Relaxed point defects in MgCrFeO4 (P4122)

Each is one defect in a periodic cell, named by the atoms that it adds and removes. Nearby atoms may have rearranged, and its site needn't be the most stable one. Unless it was free, the lattice is the bulk crystal's, which may come from another functional.

One O vacancy (Cr16Fe16Mg16O63, net moment 30 μB), relaxed in r2SCAN+U:
111
Lattice="5.8926 5.8926 -8.322 5.8926 -5.8926 -8.322 -5.8926 -5.8926 -8.322" pbc="T T T"
Fe 7.362 -4.408 -21.838
O 4.375 -6.067 -20.877
O 7.413 -2.875 -20.702
Fe 4.054 -4.43 -20.017
O 2.871 -7.422 -18.825
Cr 7.363 -2.952 -18.713
O 5.972 -1.55 -18.732
O 2.801 -4.375 -18.587
Fe 4.414 -7.366 -17.691
Fe 4.403 -1.491 -17.69
Fe 10.315 -1.463 -17.686
O 1.523 -8.922 -16.74
O 4.399 -5.77 -16.651
O 7.386 -3.053 -16.73
O 1.517 -3.026 -16.734
Mg 0 -10.325 -16.64
O 1.526 -5.801 -16.647
Cr 2.941 -4.432 -16.641
Mg 5.913 -4.423 -16.493
O 4.389 -3.046 -16.546
Fe 1.481 -7.379 -15.602
Fe 1.48 -1.481 -15.607
Fe 7.364 -1.487 -15.606
O 3.023 -4.37 -14.655
O -0.101 -10.251 -14.573
O -0.098 -7.412 -14.563
Mg -1.464 -5.891 -14.565
Mg 4.412 -5.899 -14.552
O -0.099 -4.369 -14.581
Cr -1.463 -2.955 -14.571
O -0.092 -1.544 -14.561
Mg 4.43 0.001 -14.562
Mg 10.324 -0.016 -14.579
O 3.024 -7.419 -14.465
O 5.782 -4.371 -14.518
Cr 4.421 -2.945 -14.549
O 3.022 -1.523 -14.462
O 5.79 -1.535 -14.545
O 8.907 -1.546 -14.477
Fe 1.473 -4.418 -13.524
Fe 7.379 1.48 -13.516
O -1.518 -8.69 -12.623
O -1.527 -2.888 -12.588
O 4.36 -2.867 -12.577
Mg -0.003 -7.358 -12.481
Cr 2.946 -7.351 -12.475
O -1.534 -5.977 -12.502
O 1.521 -5.992 -12.467
O 4.359 -5.986 -12.502
Mg 0 -1.468 -12.487
Cr 2.947 -1.468 -12.486
Mg 5.89 -1.463 -12.48
Cr 8.835 -1.487 -12.495
O 4.358 -0.101 -12.494
O 7.422 -0.104 -12.467
O 1.521 -2.871 -12.384
O 7.404 -2.874 -12.374
O 1.521 -0.086 -12.43
Fe -1.485 -4.417 -11.438
Fe 4.407 -4.419 -11.438
Fe 4.4 1.483 -11.445
O -3.031 -7.42 -10.506
O 2.921 -7.36 -10.506
O 2.897 -1.567 -10.502
Mg 1.461 -5.906 -10.398
O 0.093 -4.367 -10.385
O 5.984 -4.362 -10.386
Cr 1.46 -2.963 -10.405
Cr 7.353 -2.95 -10.397
O 0.112 -1.502 -10.411
O 5.994 -1.532 -10.415
Mg 1.572 -0.086 -10.387
Mg 7.339 -0.006 -10.393
O 5.966 1.529 -10.385
Cr 7.334 2.95 -10.394
O 5.992 4.378 -10.42
O -3.029 -4.371 -10.3
O 2.858 -4.373 -10.304
O 2.845 1.492 -10.306
Fe 4.432 -1.492 -9.354
O 1.52 -3.027 -8.423
O 1.49 0.106 -8.37
O -4.365 -5.795 -8.333
O -1.533 -5.802 -8.307
O 1.525 -5.801 -8.334
O 4.366 -5.786 -8.299
Cr -2.947 -4.434 -8.318
Mg -0.004 -4.436 -8.319
Cr 2.944 -4.436 -8.321
O 4.352 0.091 -8.312
Cr 2.944 1.459 -8.322
Mg 5.885 1.461 -8.322
O -1.525 -3.02 -8.226
O 4.368 -3.033 -8.233
O 4.353 2.858 -8.229
Fe 1.467 -1.486 -7.288
O -2.871 -4.369 -6.335
O -0.096 -4.363 -6.252
O 3.026 -4.366 -6.342
Cr 4.431 -2.931 -6.256
O 3.016 1.516 -6.345
Cr -1.463 -2.948 -6.24
O -0.101 -1.524 -6.232
O 3.01 -1.509 -6.161
Fe 1.491 1.48 -5.178
O -1.527 -2.866 -4.26
Mg -0.006 -1.458 -4.156
Cr 2.94 -1.445 -4.17
O 1.518 -2.861 -4.062
O 1.518 -0.091 -4.139
Mg 1.46 -0.001 -2.076
